Relaxed structures from a DFT study of an O vacancy near the interface of amorphous HfO2 on monolayer WSe2

They can include metastable forms and reference structures, such as a clean host or a free molecule. Learned potentials proposed many of the starting structures, and made any amorphous part.

A reaction's end (H9Hf50O103Se32W16, charge +1), relaxed in r2SCAN+rVV10:
210
Lattice="13.1978 0 0 0 11.4296 0 0 0 20.1295" pbc="T T T"
Se 8.683 0.68 1.547
Se 6.997 3.531 1.534
Se 10.346 3.529 1.548
Se 8.668 6.421 1.528
Se 2.039 0.67 1.624
Se 5.337 0.703 1.606
Se 11.977 0.682 1.588
Se 0.409 3.533 1.583
Se 3.671 3.507 1.607
Se 2.039 6.407 1.6
Se 5.306 6.4 1.558
Se 11.981 6.393 1.571
Se 0.409 9.257 1.593
Se 3.667 9.299 1.614
Se 7.027 9.287 1.562
Se 10.336 9.268 1.566
W 5.359 2.614 3.25
W 8.677 2.593 3.196
W 3.678 5.432 3.24
W 10.316 5.442 3.203
W 7.01 5.452 3.177
W 5.35 8.331 3.206
W 8.672 8.32 3.212
W 11.959 8.293 3.247
W 7.032 11.185 3.231
W 10.317 11.167 3.242
W 2.033 2.574 3.28
W 11.957 2.586 3.252
W 0.393 5.438 3.254
W 2.051 8.311 3.272
W 0.4 11.15 3.285
W 3.699 11.172 3.293
Se 7.053 3.569 4.85
Se 5.361 6.408 4.829
Se 8.654 6.397 4.845
Se 5.398 0.718 4.935
Se 8.674 0.709 4.895
Se 11.943 0.689 4.932
Se 0.381 3.548 4.934
Se 3.684 3.541 4.915
Se 10.293 3.555 4.887
Se 2.033 6.393 4.908
Se 11.933 6.388 4.913
Se 0.394 9.238 4.942
Se 3.725 9.246 4.931
Se 7.015 9.263 4.877
Se 10.304 9.255 4.908
Se 2.044 0.674 4.961
H 5.908 6.564 7.008
H 2.863 5.662 7.136
O 5.455 3.476 7.256
H 8.418 7.043 7.308
H 0.354 0.326 7.538
O 3.54 6.057 7.701
O 0.999 2.104 7.755
O 10.999 2.435 7.837
O 0.066 10.855 7.758
O 6.182 6.252 7.886
Hf 5.917 1.773 8.024
O 8.331 7.737 7.978
O 2.732 9.405 8.178
O 4.079 0.895 8.313
O 7.836 1.219 8.416
O 13.088 5.02 8.504
Hf 12.706 3.141 8.601
O 1.016 7.629 8.559
Hf 5.013 4.722 8.772
O 11.894 8.617 8.883
O 10.618 6.38 8.965
Hf 2.414 1.907 9.09
Hf 2.984 7.522 9.059
Hf 0.61 9.619 9.126
H 5.973 11.178 9.099
O 3.185 3.839 9.2
O 5.068 8.702 9.191
Hf 9.947 8.254 9.276
Hf 3.975 10.459 9.305
Hf 9.966 2.005 9.398
Hf 12.65 6.688 9.507
Hf 6.747 7.485 9.465
O 8.757 3.688 9.572
O 5.786 2.852 9.682
O 9.854 11.189 9.735
O 2.066 0 9.805
O 8.057 9.206 9.822
Hf 7.838 11.24 9.908
O 4.399 6.37 10.08
O 0.817 2.854 10.229
O 6.547 5.346 10.226
O 11.73 1.294 10.326
O 11.268 3.607 10.311
Hf 9.868 5.173 10.543
O 1.878 6.226 10.596
O 2.29 9.056 10.594
O 8.764 7.027 10.689
O 13.038 10.531 10.947
Hf 7.264 3.338 11.016
O 8.399 1.443 11.063
O 3.162 2.128 11.13
Hf 2.293 4.28 11.06
O 13.159 7.953 11.131
O 10.473 8.958 11.19
O 11.521 6.07 11.336
O 4.279 10.775 11.344
Hf 11.15 11.053 11.396
O 6.387 7.86 11.558
O 7.042 10.507 11.678
Hf 12.591 2.603 11.825
Hf 1.678 10.995 11.844
Hf 5.266 6.076 11.907
O 8.81 4.36 12.081
Hf 1.761 7.714 12.104
Hf 8.434 8.719 12.062
O 6.284 1.88 12.257
O 3.76 4.746 12.306
Hf 4.381 1.277 12.419
O 0.805 4.216 12.377
O 3.832 7.824 12.469
O 6.283 4.4 12.576
Hf 11.702 7.636 12.626
Hf 5.271 9.375 12.62
O 0.746 1.235 12.657
O 11.256 1.195 12.789
O 9.357 10.653 12.865
Hf 7.629 0.511 13.136
O 1.356 9.473 13.148
O 11.733 3.693 13.332
O 2.938 0.166 13.357
O 0.448 7.029 13.53
O 9.741 8.035 13.479
O 11.901 9.517 13.631
O 5.589 11.303 13.629
O 7.139 8.932 13.693
O 8.546 2.249 13.767
O 3.681 2.502 13.947
Hf 7.86 4.233 13.932
Hf 13.184 5.035 14.137
O 7.982 6.236 14.087
O 11.429 6.194 14.125
O 5.25 6.328 14.052
Hf 10.511 2.387 14.278
Hf 4.334 4.357 14.409
Hf 1.874 1.544 14.471
O 2.727 5.574 14.582
O 4.795 9.004 14.641
O 0.659 3.116 14.828
Hf 10.228 10.037 14.781
Hf 0.337 9.422 15.048
O 6.275 3.895 15.101
O 9.602 4.254 15.137
Hf 6.643 7.545 15.106
O 7.695 11.339 15.109
Hf 9.749 6.495 15.159
O 10.174 0.651 15.328
Hf 3.498 7.279 15.262
O 1.226 11.242 15.437
Hf 5.624 10.734 15.576
O 2.031 8.569 15.76
O 10.154 8.356 15.926
O 11.925 10.338 15.987
O 11.495 2.59 16.108
O 13.136 5.189 16.149
O 7.956 6.826 16.445
O 5.196 7.086 16.411
O 2.289 2.083 16.462
O 4.242 3.966 16.503
O 6.072 1.134 16.644
O 6.682 9.341 16.596
O 12.859 8.028 16.834
O 4.009 11.07 16.816
Hf 8.316 0.771 16.94
O 8.141 2.851 16.877
Hf 0.237 3.216 16.901
Hf 6.211 3.4 17.091
O 10.226 5.832 17.081
O 2.949 6.587 17.083
Hf 11.398 0.57 17.158
O 9.618 10.593 17.187
Hf 10.096 3.723 17.275
Hf 1.951 0.154 17.411
O 0.088 1.191 17.598
Hf 1.675 8.009 17.83
Hf 10.808 8.893 17.798
Hf 12.369 6.119 17.915
O 9.972 1.682 18.011
Hf 3.221 3.127 18.07
O 6.447 5.142 18.064
O 11.906 4.091 18.175
Hf 4.735 6.491 18.244
Hf 8.161 6.434 18.339
O 1.381 9.956 18.303
Hf 5.086 0.509 18.428
O 1.427 3.784 18.352
O 7.315 0.059 18.545
O 8.87 8.365 18.6
Hf 7.093 9.438 18.559
O 5.229 2.585 18.665
O 11.766 10.524 18.69
O 3.114 1.142 18.781
O 9.01 4.579 18.929
O 0.803 6.62 18.881
O 11.264 7.396 18.947
O 6.46 7.505 18.912
O 3.597 8.101 18.923
H 12.713 10.397 18.898
O 3.63 4.973 19.136
H 4.1 8.934 19.148
H 2.708 5.287 19.234
O 5.264 10.094 19.158
H 8.496 3.993 19.503

A reaction's end (H9Hf50O103Se32W16, charge +1), relaxed in r2SCAN+rVV10:
210
Lattice="13.1978 0 0 0 11.4296 0 0 0 20.1295" pbc="T T T"
Se 8.678 0.676 1.541
Se 6.994 3.525 1.529
Se 10.34 3.521 1.545
Se 8.662 6.414 1.525
Se 2.032 0.666 1.608
Se 5.334 0.7 1.588
Se 11.969 0.678 1.581
Se 0.402 3.525 1.575
Se 3.667 3.503 1.598
Se 2.037 6.394 1.589
Se 5.303 6.39 1.552
Se 11.974 6.383 1.563
Se 0.401 9.25 1.577
Se 3.664 9.289 1.597
Se 7.023 9.28 1.554
Se 10.329 9.263 1.558
W 5.354 2.605 3.24
W 8.67 2.586 3.193
W 11.953 2.579 3.247
W 0.388 5.429 3.244
W 3.676 5.425 3.234
W 7.004 5.444 3.174
W 10.311 5.435 3.199
W 5.345 8.322 3.196
W 8.667 8.314 3.205
W 11.953 8.286 3.234
W 7.024 11.179 3.22
W 10.312 11.16 3.235
W 2.029 2.567 3.269
W 2.044 8.303 3.252
W 0.394 11.142 3.27
W 3.695 11.167 3.272
Se 7.043 3.559 4.848
Se 5.356 6.404 4.829
Se 8.649 6.391 4.841
Se 2.041 0.665 4.945
Se 5.388 0.707 4.918
Se 8.666 0.7 4.888
Se 11.941 0.678 4.925
Se 0.38 3.541 4.927
Se 3.682 3.531 4.909
Se 10.288 3.548 4.882
Se 2.028 6.39 4.896
Se 11.93 6.382 4.905
Se 0.39 9.23 4.926
Se 3.715 9.244 4.907
Se 10.301 9.248 4.899
Se 7.007 9.258 4.868
H 6.11 6.525 6.987
H 2.901 5.528 7.076
O 5.455 3.495 7.286
H 8.54 7.087 7.287
H 0.426 0.266 7.555
O 3.523 5.974 7.665
O 0.94 2.053 7.756
O 10.944 2.44 7.825
O 0.205 10.771 7.757
O 6.238 6.273 7.914
O 8.429 7.743 7.992
Hf 5.97 1.747 8.103
O 3.442 9.16 8.141
O 4.051 0.97 8.235
H 5.341 8.816 8.202
O 7.912 1.244 8.422
O 13.11 4.973 8.507
O 0.956 7.69 8.48
Hf 12.654 3.093 8.612
Hf 5.007 4.721 8.744
O 11.867 8.644 8.882
O 10.662 6.357 8.995
Hf 2.878 7.454 8.971
Hf 2.396 1.902 9.057
O 5.762 9.029 9.056
O 3.174 3.838 9.212
Hf 9.856 1.941 9.335
Hf 9.987 8.246 9.324
Hf 0.45 9.596 9.257
Hf 4.121 10.621 9.303
Hf 12.673 6.625 9.507
Hf 6.957 7.367 9.532
O 8.742 3.682 9.602
O 5.776 2.909 9.716
O 9.802 11.197 9.727
O 2.133 11.4 9.761
O 8.188 9.177 9.945
Hf 7.699 11.177 9.899
O 4.442 6.59 10.006
O 0.804 2.821 10.226
O 11.685 1.304 10.281
O 11.302 3.62 10.319
O 6.517 5.357 10.261
O 2.224 9.006 10.471
Hf 9.917 5.117 10.572
O 1.797 6.185 10.559
O 8.787 6.972 10.702
Hf 7.241 3.339 11.046
Hf 2.258 4.251 11.049
O 13.012 10.593 10.978
O 8.319 1.4 11.068
O 3.15 2.069 11.11
O 13.144 7.993 11.08
O 10.52 8.95 11.232
O 11.567 6.065 11.349
O 4.247 10.708 11.361
Hf 11.079 11.094 11.371
O 6.407 7.882 11.563
O 7.006 10.499 11.704
Hf 12.573 2.594 11.812
Hf 1.711 11.034 11.825
Hf 5.235 6.126 11.88
O 8.81 4.358 12.093
Hf 1.767 7.736 12.053
Hf 8.455 8.747 12.098
O 3.753 4.781 12.233
O 6.278 1.938 12.347
Hf 4.395 1.272 12.408
O 0.795 4.176 12.382
O 3.822 7.84 12.454
O 6.262 4.446 12.606
Hf 11.72 7.648 12.625
O 0.752 1.234 12.652
Hf 5.283 9.374 12.651
O 11.239 1.207 12.771
O 9.359 10.655 12.866
Hf 7.625 0.532 13.133
O 1.377 9.484 13.098
O 11.715 3.701 13.315
O 2.951 0.179 13.353
O 0.471 6.995 13.457
O 9.767 8.049 13.503
O 5.585 11.308 13.636
O 7.159 8.95 13.721
O 11.935 9.496 13.671
O 8.559 2.26 13.777
O 3.682 2.528 13.902
Hf 7.873 4.252 13.938
O 5.263 6.368 14.024
Hf 13.175 5.031 14.119
O 11.442 6.207 14.13
O 8.004 6.253 14.095
Hf 10.515 2.396 14.285
Hf 4.387 4.361 14.367
Hf 1.881 1.566 14.457
O 2.775 5.553 14.566
O 4.804 9.008 14.656
O 0.638 3.11 14.82
Hf 10.257 10.033 14.795
O 6.304 3.92 15.116
O 9.613 4.266 15.145
Hf 6.66 7.551 15.116
Hf 0.357 9.446 15.053
O 7.699 11.364 15.113
Hf 9.766 6.505 15.173
Hf 3.514 7.266 15.249
O 10.201 0.649 15.32
O 1.241 11.259 15.424
Hf 5.638 10.745 15.585
O 2.045 8.562 15.728
O 10.168 8.363 15.949
O 11.945 10.342 16.01
O 11.496 2.601 16.115
O 13.148 5.197 16.134
O 2.3 2.097 16.443
O 5.211 7.064 16.403
O 4.266 3.961 16.478
O 7.971 6.83 16.456
O 6.692 9.346 16.604
O 6.08 1.146 16.653
O 12.886 8.033 16.82
O 4.02 11.083 16.817
Hf 8.322 0.781 16.948
O 8.154 2.859 16.884
Hf 0.243 3.229 16.896
Hf 6.225 3.413 17.1
O 10.241 5.84 17.09
O 2.959 6.588 17.072
Hf 11.408 0.584 17.162
O 9.626 10.605 17.185
Hf 10.106 3.735 17.284
Hf 1.963 0.171 17.402
O 0.1 1.204 17.593
Hf 1.687 8.016 17.81
Hf 10.811 8.91 17.817
Hf 12.386 6.133 17.903
O 9.982 1.69 18.018
Hf 3.235 3.143 18.048
O 6.457 5.152 18.078
O 11.923 4.104 18.173
Hf 4.743 6.5 18.243
O 1.441 3.8 18.336
O 1.392 9.965 18.275
Hf 5.093 0.525 18.434
Hf 8.168 6.444 18.352
O 7.324 0.069 18.551
O 8.88 8.378 18.613
Hf 7.098 9.449 18.57
O 5.234 2.601 18.669
O 11.771 10.543 18.703
O 3.12 1.161 18.771
O 9.019 4.588 18.936
O 0.819 6.632 18.871
O 11.285 7.408 18.946
O 6.466 7.516 18.914
O 3.609 8.117 18.902
H 12.717 10.415 18.91
O 3.639 4.981 19.126
H 4.109 8.948 19.134
H 2.715 5.292 19.219
O 5.269 10.106 19.157
H 8.507 4.003 19.512

A reaction's end (H9Hf50O103Se32W16, charge +1), relaxed in HSE06+D3(BJ):
210
Lattice="13.1978 0 0 0 11.4296 0 0 0 20.1295" pbc="T T T"
Se 7.009 3.546 1.546
Se 8.68 6.433 1.542
Se 2.054 0.684 1.627
Se 5.348 0.717 1.616
Se 8.693 0.695 1.554
Se 11.989 0.696 1.591
Se 0.423 3.547 1.588
Se 3.687 3.526 1.615
Se 10.357 3.544 1.556
Se 2.053 6.42 1.608
Se 5.319 6.413 1.573
Se 11.992 6.407 1.577
Se 0.425 9.27 1.601
Se 3.68 9.31 1.622
Se 7.038 9.298 1.574
Se 10.347 9.281 1.574
W 5.371 2.628 3.243
W 8.687 2.607 3.191
W 11.97 2.599 3.241
W 3.692 5.447 3.236
W 0.406 5.452 3.245
W 7.023 5.465 3.176
W 10.328 5.457 3.198
W 5.362 8.344 3.204
W 8.684 8.332 3.206
W 11.972 8.308 3.237
W 7.044 11.198 3.223
W 10.329 11.181 3.231
W 2.048 2.589 3.269
W 2.065 8.324 3.266
W 0.413 11.165 3.273
W 3.711 11.184 3.285
Se 7.064 3.581 4.835
Se 5.375 6.424 4.815
Se 8.668 6.41 4.829
Se 2.055 0.69 4.935
Se 5.409 0.73 4.908
Se 8.687 0.723 4.873
Se 11.955 0.702 4.906
Se 0.396 3.561 4.908
Se 3.697 3.554 4.894
Se 10.307 3.568 4.865
Se 2.045 6.404 4.889
Se 11.947 6.403 4.89
Se 0.406 9.254 4.917
Se 3.736 9.261 4.911
Se 7.028 9.278 4.856
Se 10.318 9.27 4.883
H 5.933 6.523 7.004
H 2.898 5.704 7.089
O 5.446 3.468 7.26
H 8.382 7.062 7.313
H 0.342 0.303 7.544
O 3.542 6.063 7.707
O 0.99 2.109 7.761
O 10.987 2.434 7.843
O 0.062 10.835 7.759
O 6.196 6.229 7.887
Hf 5.9 1.765 8.026
O 8.298 7.752 7.98
O 2.707 9.396 8.195
O 4.059 0.89 8.313
O 7.81 1.197 8.405
O 13.052 5.022 8.497
Hf 12.692 3.144 8.595
O 1.002 7.614 8.579
Hf 5.01 4.714 8.773
O 11.866 8.598 8.882
O 10.578 6.372 8.953
Hf 2.4 1.912 9.096
Hf 2.975 7.519 9.059
Hf 0.591 9.598 9.129
H 5.946 11.204 9.12
O 3.179 3.843 9.215
O 5.063 8.73 9.164
Hf 9.911 8.241 9.281
Hf 3.95 10.464 9.312
Hf 9.951 2.006 9.397
Hf 12.608 6.685 9.493
Hf 6.699 7.495 9.465
O 8.736 3.677 9.579
O 5.779 2.843 9.678
O 9.832 11.198 9.738
O 2.06 0.008 9.828
O 8.039 9.206 9.828
Hf 7.819 11.24 9.91
O 4.454 6.42 10.054
O 0.8 2.857 10.224
O 6.526 5.319 10.245
O 11.708 1.292 10.33
O 11.247 3.601 10.307
Hf 9.843 5.168 10.534
O 1.937 6.22 10.613
O 2.276 9.058 10.606
O 8.753 7.031 10.691
O 13.011 10.518 10.943
Hf 7.242 3.334 11.026
O 8.374 1.44 11.057
O 3.156 2.143 11.133
Hf 2.29 4.262 11.078
O 13.157 7.924 11.123
O 10.457 8.961 11.191
O 11.491 6.078 11.313
O 4.3 10.768 11.339
Hf 11.123 11.055 11.388
O 6.38 7.864 11.557
O 7.05 10.503 11.693
Hf 12.576 2.587 11.821
Hf 5.265 6.078 11.912
Hf 1.637 10.974 11.853
O 8.783 4.365 12.074
Hf 1.759 7.701 12.102
Hf 8.432 8.723 12.067
O 6.271 1.872 12.266
O 3.77 4.751 12.298
Hf 4.369 1.261 12.411
O 0.79 4.195 12.377
O 3.83 7.824 12.485
O 6.268 4.394 12.603
Hf 11.702 7.623 12.623
Hf 5.274 9.373 12.633
O 0.726 1.221 12.659
O 11.247 1.182 12.789
O 9.357 10.65 12.877
Hf 7.619 0.51 13.143
O 1.344 9.45 13.157
O 2.917 0.166 13.332
O 11.711 3.672 13.321
O 0.445 6.971 13.495
O 9.744 8.049 13.494
O 5.575 11.296 13.634
O 7.139 8.926 13.692
O 11.92 9.478 13.655
O 8.548 2.249 13.756
O 3.677 2.493 13.938
Hf 7.868 4.234 13.935
Hf 13.148 5.007 14.124
O 7.994 6.231 14.11
O 11.412 6.185 14.108
O 5.275 6.335 14.052
Hf 10.504 2.367 14.284
Hf 4.37 4.34 14.396
Hf 1.869 1.544 14.464
O 2.789 5.558 14.598
O 4.815 9 14.653
O 0.639 3.098 14.827
Hf 10.258 10.012 14.774
O 6.298 3.889 15.115
O 9.601 4.24 15.142
Hf 6.651 7.551 15.114
Hf 0.351 9.416 15.072
O 7.667 11.362 15.116
Hf 9.751 6.492 15.174
O 10.172 0.631 15.326
Hf 3.524 7.269 15.263
O 1.242 11.24 15.439
Hf 5.623 10.741 15.587
O 2.052 8.557 15.752
O 10.181 8.348 15.941
O 11.934 10.34 15.987
O 11.482 2.577 16.116
O 13.12 5.174 16.133
O 5.213 7.078 16.417
O 2.284 2.079 16.454
O 4.263 3.936 16.495
O 7.971 6.857 16.455
O 6.675 9.357 16.615
O 6.078 1.133 16.67
O 12.901 8.017 16.813
O 4.018 11.083 16.83
O 8.145 2.84 16.896
Hf 0.228 3.211 16.901
Hf 8.31 0.764 16.954
Hf 6.218 3.397 17.102
O 10.213 5.815 17.083
O 2.971 6.597 17.09
Hf 11.393 0.56 17.159
O 9.617 10.594 17.196
Hf 10.095 3.712 17.29
Hf 1.952 0.163 17.411
O 0.084 1.189 17.591
Hf 1.685 8.009 17.824
Hf 10.769 8.898 17.823
Hf 12.379 6.127 17.894
O 9.972 1.671 18.015
Hf 3.224 3.127 18.058
O 6.454 5.148 18.061
O 11.91 4.096 18.166
O 1.433 3.783 18.333
Hf 8.158 6.434 18.343
Hf 4.739 6.495 18.251
O 1.381 9.956 18.282
Hf 5.089 0.514 18.443
O 7.316 0.05 18.561
O 8.86 8.371 18.627
Hf 7.074 9.438 18.581
O 5.227 2.587 18.671
O 11.774 10.513 18.688
O 3.116 1.152 18.777
O 9.005 4.583 18.942
O 0.801 6.626 18.868
O 11.263 7.388 18.926
O 6.463 7.498 18.928
O 3.603 8.1 18.938
H 12.722 10.374 18.859
O 3.636 4.968 19.132
H 2.717 5.278 19.225
H 4.098 8.927 19.165
O 5.261 10.101 19.179
H 8.504 4.009 19.529

A reaction's end (H9Hf50O103Se32W16, charge +1), relaxed in HSE06+D3(BJ):
210
Lattice="13.1978 0 0 0 11.4296 0 0 0 20.1295" pbc="T T T"
Se 8.662 0.694 1.549
Se 6.977 3.544 1.543
Se 8.643 6.429 1.54
Se 2.018 0.685 1.618
Se 5.315 0.719 1.603
Se 11.956 0.696 1.589
Se 0.39 3.543 1.584
Se 3.654 3.526 1.613
Se 10.327 3.539 1.554
Se 2.022 6.412 1.602
Se 5.284 6.405 1.573
Se 11.957 6.404 1.566
Se 0.39 9.268 1.589
Se 3.644 9.301 1.613
Se 6.999 9.294 1.573
Se 10.311 9.28 1.571
W 5.339 2.624 3.237
W 8.654 2.604 3.188
W 11.939 2.596 3.241
W 0.371 5.449 3.238
W 3.661 5.443 3.239
W 6.988 5.461 3.176
W 10.296 5.454 3.192
W 5.324 8.337 3.2
W 8.649 8.329 3.201
W 11.938 8.304 3.228
W 7.008 11.198 3.214
W 10.296 11.179 3.227
W 2.016 2.587 3.265
W 2.028 8.319 3.255
W 0.38 11.161 3.265
W 3.678 11.182 3.269
Se 7.029 3.575 4.833
Se 5.344 6.421 4.822
Se 8.636 6.408 4.825
Se 2.026 0.684 4.924
Se 5.372 0.723 4.894
Se 8.65 0.719 4.867
Se 11.925 0.696 4.903
Se 3.669 3.546 4.896
Se 0.366 3.559 4.906
Se 10.274 3.566 4.862
Se 2.009 6.403 4.884
Se 11.914 6.401 4.883
Se 0.371 9.249 4.907
Se 3.696 9.262 4.897
Se 6.991 9.278 4.85
Se 10.285 9.267 4.876
H 6.128 6.523 6.996
H 2.935 5.551 7.065
O 5.468 3.495 7.286
H 8.541 7.095 7.298
H 0.461 0.231 7.575
O 3.549 5.985 7.665
O 0.954 2.03 7.758
O 10.935 2.448 7.808
O 0.264 10.733 7.766
O 6.27 6.265 7.914
O 8.437 7.746 8.002
Hf 5.979 1.753 8.109
O 4.066 0.97 8.23
H 5.315 8.82 8.232
O 3.49 9.14 8.182
O 7.915 1.233 8.413
O 13.098 4.942 8.511
O 0.964 7.661 8.49
Hf 12.656 3.056 8.601
Hf 5.029 4.724 8.737
O 11.862 8.603 8.878
O 10.654 6.33 8.995
Hf 2.892 7.438 8.985
O 5.82 9.064 9.026
Hf 2.413 1.906 9.057
O 3.191 3.848 9.203
Hf 9.854 1.949 9.318
Hf 9.983 8.214 9.341
Hf 0.435 9.546 9.262
Hf 4.155 10.636 9.311
Hf 12.664 6.593 9.497
Hf 6.952 7.378 9.542
O 8.739 3.677 9.613
O 5.794 2.922 9.71
O 9.798 11.218 9.721
O 2.188 11.422 9.802
Hf 7.697 11.18 9.9
O 4.508 6.641 9.991
O 8.207 9.179 9.961
O 11.724 1.299 10.21
O 0.825 2.821 10.21
O 11.292 3.6 10.312
O 6.522 5.357 10.274
O 2.203 9.003 10.483
Hf 9.916 5.104 10.579
O 1.868 6.173 10.564
O 8.798 6.971 10.704
O 13.002 10.568 10.967
O 8.309 1.399 11.061
O 3.19 2.127 11.109
Hf 7.243 3.335 11.06
Hf 2.294 4.222 11.057
O 13.157 7.951 11.072
O 10.536 8.952 11.244
O 11.563 6.056 11.34
Hf 11.078 11.113 11.331
O 4.298 10.699 11.357
O 6.436 7.888 11.579
O 7.038 10.497 11.721
Hf 12.589 2.582 11.779
Hf 1.692 10.984 11.831
Hf 5.257 6.137 11.889
O 8.803 4.357 12.1
Hf 1.787 7.71 12.055
Hf 8.485 8.771 12.113
O 3.786 4.791 12.227
Hf 4.402 1.264 12.4
O 6.287 1.934 12.366
O 0.81 4.149 12.369
O 3.848 7.839 12.467
O 0.743 1.204 12.633
O 6.273 4.448 12.624
Hf 11.744 7.631 12.626
O 11.225 1.235 12.682
Hf 5.319 9.379 12.658
O 9.38 10.649 12.876
O 1.397 9.437 13.103
Hf 7.638 0.533 13.152
O 2.945 0.178 13.318
O 11.711 3.687 13.276
O 0.48 6.935 13.421
O 9.795 8.074 13.544
O 5.588 11.304 13.638
O 7.202 8.964 13.736
O 12.002 9.431 13.727
O 8.588 2.259 13.777
O 3.682 2.516 13.898
Hf 7.886 4.246 13.952
O 5.309 6.375 14.03
Hf 13.154 4.994 14.085
O 8.028 6.243 14.14
O 11.435 6.194 14.118
Hf 10.54 2.376 14.26
Hf 4.409 4.348 14.349
Hf 1.868 1.55 14.439
O 2.835 5.56 14.554
O 4.871 9.008 14.659
O 0.601 3.064 14.796
Hf 10.333 9.959 14.796
O 7.661 0.029 15.144
O 6.314 3.896 15.122
Hf 6.682 7.569 15.122
Hf 0.407 9.376 15.114
O 10.397 0.573 15.182
O 9.619 4.253 15.16
Hf 9.783 6.491 15.202
Hf 3.571 7.274 15.232
O 1.236 11.259 15.417
Hf 5.631 10.772 15.598
O 2.202 8.642 15.718
O 10.219 8.32 16.018
O 11.466 2.593 16.118
O 13.138 5.143 16.087
O 11.976 10.225 16.113
O 2.277 2.096 16.429
O 5.242 7.083 16.415
O 4.266 3.951 16.472
O 7.984 6.891 16.489
O 13.135 7.882 16.63
O 6.061 1.161 16.715
O 6.664 9.401 16.654
O 4.018 11.113 16.825
O 8.129 2.865 16.927
Hf 0.218 3.212 16.882
Hf 8.255 0.789 17.026
O 2.991 6.576 17.046
Hf 11.398 0.567 17.089
Hf 6.199 3.401 17.104
O 10.212 5.822 17.113
O 9.571 10.639 17.063
Hf 10.1 3.729 17.297
Hf 1.931 0.166 17.386
O 0.072 1.186 17.569
Hf 12.423 6.171 17.808
Hf 1.728 8 17.781
Hf 10.607 8.978 17.906
O 9.962 1.655 17.978
Hf 3.204 3.142 18.029
O 11.923 4.13 18.137
O 6.452 5.151 18.071
Hf 4.723 6.474 18.233
O 1.373 9.944 18.221
O 1.415 3.785 18.319
Hf 8.12 6.428 18.366
Hf 5.041 0.541 18.465
O 7.288 0.053 18.618
Hf 6.981 9.44 18.632
O 5.192 2.611 18.68
O 8.804 8.408 18.705
O 11.623 10.602 18.742
O 3.081 1.169 18.765
O 0.818 6.631 18.835
O 11.36 7.488 18.842
O 6.428 7.489 18.947
O 3.614 8.076 18.93
O 8.997 4.594 18.957
H 12.55 10.448 18.975
O 3.607 4.969 19.124
H 2.689 5.283 19.218
H 4.091 8.911 19.169
O 5.19 10.119 19.201
H 8.497 4.014 19.54
